Relaxed crystal structures

Li2PtGa (F-43m), relaxed in PBE:
{"group": "F-43m", "cell": {"a": 6.068}, "sites": [["Ga", "4a", 0, 0, 0], ["Pt", "4c", 0.25, 0.25, 0.25], ["Li", "4b", 0.5, 0.5, 0.5], ["Li", "4d", 0.75, 0.75, 0.75]]}

Li2IrGa (F-43m), relaxed in PBE:
{"group": "F-43m", "cell": {"a": 5.991}, "sites": [["Ga", "4a", 0, 0, 0], ["Ir", "4c", 0.25, 0.25, 0.25], ["Li", "4b", 0.5, 0.5, 0.5], ["Li", "4d", 0.75, 0.75, 0.75]]}

CsLiPt3Ga4 (P4/mmm), relaxed in PBE:
{"group": "P4/mmm", "cell": {"a": 4.485, "c": 9.897}, "sites": [["Cs", "1a", 0, 0, 0], ["Li", "1d", 0.5, 0.5, 0.5], ["Pt", "1b", 0, 0, 0.5], ["Pt", "2h", 0.5, 0.5, 0.2366], ["Ga", "4i", 0, 0.5, 0.3443]]}

KLiPt3Ga4 (P4/mmm), relaxed in PBE:
{"group": "P4/mmm", "cell": {"a": 4.44, "c": 8.339}, "sites": [["K", "1a", 0, 0, 0], ["Li", "1d", 0.5, 0.5, 0.5], ["Pt", "1b", 0, 0, 0.5], ["Pt", "2h", 0.5, 0.5, 0.1677], ["Ga", "4i", 0, 0.5, 0.3137]]}

Cs2LiPt3Ga4 (I4/mmm), relaxed in PBE:
{"group": "I4/mmm", "cell": {"a": 4.528, "c": 29.12}, "sites": [["Pt", "2a", 0, 0, 0], ["Li", "2b", 0, 0, 0.5], ["Ga", "8g", 0, 0.5, 0.0522], ["Pt", "4e", 0, 0, 0.4111], ["Cs", "4e", 0, 0, 0.1581]]}

LiIrGa2 (Fm-3m), relaxed in PBE:
{"group": "Fm-3m", "cell": {"a": 6.093}, "sites": [["Li", "4a", 0, 0, 0], ["Ir", "4b", 0.5, 0.5, 0.5], ["Ga", "8c", 0.25, 0.25, 0.25]]}

Cs2LiIr3Ga4 (I4/mmm), relaxed in PBE:
{"group": "I4/mmm", "cell": {"a": 4.357, "c": 29.385}, "sites": [["Ir", "2a", 0, 0, 0], ["Li", "2b", 0, 0, 0.5], ["Ga", "8g", 0, 0.5, 0.0531], ["Ir", "4e", 0, 0, 0.4072], ["Cs", "4e", 0, 0, 0.1614]]}

LiPt2Ga (Fm-3m), relaxed in PBE:
{"group": "Fm-3m", "cell": {"a": 6.059}, "sites": [["Li", "4a", 0, 0, 0], ["Ga", "4b", 0.5, 0.5, 0.5], ["Pt", "8c", 0.25, 0.25, 0.25]]}

CsLiPt3Ga2 (P-4m2), relaxed in PBE:
{"group": "P-4m2", "cell": {"a": 4.111, "c": 19.489}, "sites": [["Ga", "1a", 0, 0, 0], ["Ga", "1b", 0.5, 0.5, 0], ["Pt", "2g", 0, 0.5, 0.0844], ["Pt", "2g", 0, 0.5, 0.9077], ["Ga", "2e", 0, 0, 0.1817], ["Li", "2f", 0.5, 0.5, 0.1805], ["Pt", "2g", 0, 0.5, 0.2546], ["Cs", "2g", 0, 0.5, 0.6442]]}

LiPt4Ga3 (P4/mmm), relaxed in PBE:
{"group": "P4/mmm", "cell": {"a": 4.049, "c": 7.157}, "sites": [["Ga", "1a", 0, 0, 0], ["Ga", "1c", 0.5, 0.5, 0], ["Pt", "4i", 0, 0.5, 0.2466], ["Ga", "1b", 0, 0, 0.5], ["Li", "1d", 0.5, 0.5, 0.5]]}

Cs2Li2Pt3Ga4 (P-3m1), relaxed in PBE:
{"group": "P-3m1", "cell": {"a": 4.393, "c": 17.149}, "sites": [["Pt", "1a", 0, 0, 0], ["Ga", "2d", "1/3", "2/3", 0.0427], ["Li", "2d", "1/3", "2/3", 0.8831], ["Ga", "2c", 0, 0, 0.1769], ["Pt", "2d", "1/3", "2/3", 0.1889], ["Cs", "2d", "1/3", "2/3", 0.6551]]}
